Relaxed structures: BaSrAl4S4Se4

In BaSrAl4S4Se4 at 4 GPa, every Al atom was replaced by Sc, Ga or In. Each began in the structure of BaSrAl4S4Se4, and the atoms and the lattice relaxed at 4 GPa within its symmetry.

BaSrAl4S4Se4 (C222), at 4 GPa, relaxed in HSE06 (our DFT code):
{"group": "C222", "cell": {"a": 5.983, "b": 10.599, "c": 10.625}, "sites": [["Al", "8l", 0.0076, 0.2604, 0.2562], ["Ba", "2a", 0, 0, 0], ["S", "8l", 0.2344, 0.0884, 0.2565], ["Se", "4k", 0.25, 0.25, 0.5749], ["Se", "4k", 0.25, 0.25, 0.9137], ["Sr", "2d", 0, 0, 0.5]]}

BaSrAl4S4Se4 (C222), at 4 GPa, relaxed in LDA (VASP):
{"group": "C222", "cell": {"a": 5.934, "b": 10.347, "c": 10.354}, "sites": [["Al", "8l", 0.0077, 0.2607, 0.2558], ["Ba", "2a", 0, 0, 0], ["S", "8l", 0.2349, 0.0836, 0.2563], ["Se", "4k", 0.25, 0.25, 0.5706], ["Se", "4k", 0.25, 0.25, 0.9188], ["Sr", "2d", 0, 0, 0.5]]}

BaSrAl4S4Se4 (C222), at 4 GPa, relaxed in BEEF-vdW (VASP):
{"group": "C222", "cell": {"a": 6.018, "b": 10.67, "c": 10.743}, "sites": [["Al", "8l", 0.008, 0.2603, 0.2555], ["Ba", "2a", 0, 0, 0], ["S", "8l", 0.235, 0.0884, 0.2562], ["Se", "4k", 0.25, 0.25, 0.5758], ["Se", "4k", 0.25, 0.25, 0.9142], ["Sr", "2d", 0, 0, 0.5]]}

BaSrAl4S4Se4 (C222), at 4 GPa, relaxed in HSE12 (our DFT code):
{"group": "C222", "cell": {"a": 5.978, "b": 10.59, "c": 10.622}, "sites": [["Al", "8l", 0.0076, 0.2604, 0.2562], ["Ba", "2a", 0, 0, 0], ["S", "8l", 0.2343, 0.0886, 0.2565], ["Se", "4k", 0.25, 0.25, 0.5753], ["Se", "4k", 0.25, 0.25, 0.9134], ["Sr", "2d", 0, 0, 0.5]]}

BaSrSc4S4Se4 (C222), at 4 GPa, relaxed in HSE06 (our DFT code):
{"group": "C222", "cell": {"a": 6.692, "b": 10.478, "c": 10.413}, "sites": [["Ba", "2a", 0, 0, 0], ["S", "8l", 0.2128, 0.081, 0.2553], ["Sc", "8l", 0.0066, 0.2766, 0.2657], ["Se", "4k", 0.25, 0.25, 0.5529], ["Se", "4k", 0.25, 0.25, 0.915], ["Sr", "2d", 0, 0, 0.5]]}

BaSrSc4S4Se4 (C222), at 4 GPa, relaxed in PBEsol (our DFT code):
{"group": "C222", "cell": {"a": 6.641, "b": 10.302, "c": 10.185}, "sites": [["Ba", "2a", 0, 0, 0], ["S", "8l", 0.2128, 0.0777, 0.2536], ["Sc", "8l", 0.0081, 0.2778, 0.2749], ["Se", "4k", 0.25, 0.25, 0.5389], ["Se", "4k", 0.25, 0.25, 0.9086], ["Sr", "2d", 0, 0, 0.5]]}

BaSrSc4S4Se4 (C222), at 4 GPa, relaxed in r2SCAN (our DFT code):
{"group": "C222", "cell": {"a": 6.704, "b": 10.45, "c": 10.441}, "sites": [["Ba", "2a", 0, 0, 0], ["S", "8l", 0.2136, 0.0803, 0.2554], ["Sc", "8l", 0.0062, 0.2767, 0.2662], ["Se", "4k", 0.25, 0.25, 0.5526], ["Se", "4k", 0.25, 0.25, 0.9142], ["Sr", "2d", 0, 0, 0.5]]}

BaSrSc4S4Se4 (C222), at 4 GPa, relaxed in BEEF-vdW (VASP):
{"group": "C222", "cell": {"a": 6.727, "b": 10.504, "c": 10.546}, "sites": [["Ba", "2a", 0, 0, 0], ["S", "8l", 0.2141, 0.0806, 0.2557], ["Sc", "8l", 0.0055, 0.2762, 0.2604], ["Se", "4k", 0.25, 0.25, 0.5593], ["Se", "4k", 0.25, 0.25, 0.9204], ["Sr", "2d", 0, 0, 0.5]]}

BaSrGa4S4Se4 (C222), at 4 GPa, relaxed in HSE06 (our DFT code) (doubtful: two programs disagree under PBEsol):
{"group": "C222", "cell": {"a": 6.066, "b": 10.59, "c": 10.577}, "sites": [["Ba", "2a", 0, 0, 0], ["Ga", "8l", 0.0061, 0.2623, 0.2556], ["S", "8l", 0.2329, 0.0864, 0.2564], ["Se", "4k", 0.25, 0.25, 0.573], ["Se", "4k", 0.25, 0.25, 0.9167], ["Sr", "2d", 0, 0, 0.5]]}

BaSrGa4S4Se4 (C222), at 4 GPa, relaxed in PBEsol (our DFT code) (doubtful: two programs disagree under PBEsol):
{"group": "C222", "cell": {"a": 6.014, "b": 10.448, "c": 10.4}, "sites": [["Ba", "2a", 0, 0, 0], ["Ga", "8l", 0.0061, 0.2617, 0.2552], ["S", "8l", 0.2343, 0.0827, 0.2563], ["Se", "4k", 0.25, 0.25, 0.5694], ["Se", "4k", 0.25, 0.25, 0.9211], ["Sr", "2d", 0, 0, 0.5]]}

BaSrGa4S4Se4 (C222), at 4 GPa, relaxed in r2SCAN (our DFT code) (doubtful: two programs disagree under PBEsol):
{"group": "C222", "cell": {"a": 6.059, "b": 10.581, "c": 10.604}, "sites": [["Ba", "2a", 0, 0, 0], ["Ga", "8l", 0.0063, 0.2614, 0.2556], ["S", "8l", 0.2347, 0.086, 0.2566], ["Se", "4k", 0.25, 0.25, 0.5736], ["Se", "4k", 0.25, 0.25, 0.9162], ["Sr", "2d", 0, 0, 0.5]]}

BaSrGa4S4Se4 (C222), at 4 GPa, relaxed in BEEF-vdW (VASP):
{"group": "C222", "cell": {"a": 6.122, "b": 10.669, "c": 10.691}, "sites": [["Ba", "2a", 0, 0, 0], ["Ga", "8l", 0.0064, 0.2624, 0.2549], ["S", "8l", 0.2334, 0.0856, 0.2561], ["Se", "4k", 0.25, 0.25, 0.5731], ["Se", "4k", 0.25, 0.25, 0.9181], ["Sr", "2d", 0, 0, 0.5]]}

BaSrIn4S4Se4 (C222), at 4 GPa, relaxed in HSE06 (our DFT code):
{"group": "C222", "cell": {"a": 6.566, "b": 10.541, "c": 10.635}, "sites": [["Ba", "2a", 0, 0, 0], ["In", "8l", 0.0027, 0.2753, 0.2545], ["S", "8l", 0.2184, 0.075, 0.2562], ["Se", "4k", 0.25, 0.25, 0.5628], ["Se", "4k", 0.25, 0.25, 0.9294], ["Sr", "2d", 0, 0, 0.5]]}

BaSrIn4S4Se4 (C222), at 4 GPa, relaxed in PBEsol (our DFT code):
{"group": "C222", "cell": {"a": 6.513, "b": 10.377, "c": 10.481}, "sites": [["Ba", "2a", 0, 0, 0], ["In", "8l", 0.0021, 0.2762, 0.254], ["S", "8l", 0.2177, 0.0708, 0.2561], ["Se", "4k", 0.25, 0.25, 0.5588], ["Se", "4k", 0.25, 0.25, 0.9342], ["Sr", "2d", 0, 0, 0.5]]}

BaSrIn4S4Se4 (C222), at 4 GPa, relaxed in r2SCAN (our DFT code):
{"group": "C222", "cell": {"a": 6.578, "b": 10.534, "c": 10.659}, "sites": [["Ba", "2a", 0, 0, 0], ["In", "8l", 0.0025, 0.2753, 0.2545], ["S", "8l", 0.2194, 0.0742, 0.2564], ["Se", "4k", 0.25, 0.25, 0.5626], ["Se", "4k", 0.25, 0.25, 0.9296], ["Sr", "2d", 0, 0, 0.5]]}

BaSrIn4S4Se4 (C222), at 4 GPa, relaxed in LDA (VASP):
{"group": "C222", "cell": {"a": 6.469, "b": 10.27, "c": 10.39}, "sites": [["Ba", "2a", 0, 0, 0], ["In", "8l", 0.002, 0.2765, 0.254], ["S", "8l", 0.2178, 0.0698, 0.2562], ["Se", "4k", 0.25, 0.25, 0.5582], ["Se", "4k", 0.25, 0.25, 0.935], ["Sr", "2d", 0, 0, 0.5]]}

BaSrIn4S4Se4 (C222), at 4 GPa, relaxed in BEEF-vdW (VASP):
{"group": "C222", "cell": {"a": 6.639, "b": 10.613, "c": 10.75}, "sites": [["Ba", "2a", 0, 0, 0], ["In", "8l", 0.0023, 0.2771, 0.2539], ["S", "8l", 0.2177, 0.0736, 0.256], ["Se", "4k", 0.25, 0.25, 0.562], ["Se", "4k", 0.25, 0.25, 0.9314], ["Sr", "2d", 0, 0, 0.5]]}

BaSrIn4S4Se4 (C222), at 4 GPa, relaxed in HSE12 (our DFT code):
{"group": "C222", "cell": {"a": 6.558, "b": 10.533, "c": 10.629}, "sites": [["Ba", "2a", 0, 0, 0], ["In", "8l", 0.0028, 0.2752, 0.2545], ["S", "8l", 0.2186, 0.0754, 0.2562], ["Se", "4k", 0.25, 0.25, 0.5632], ["Se", "4k", 0.25, 0.25, 0.9289], ["Sr", "2d", 0, 0, 0.5]]}
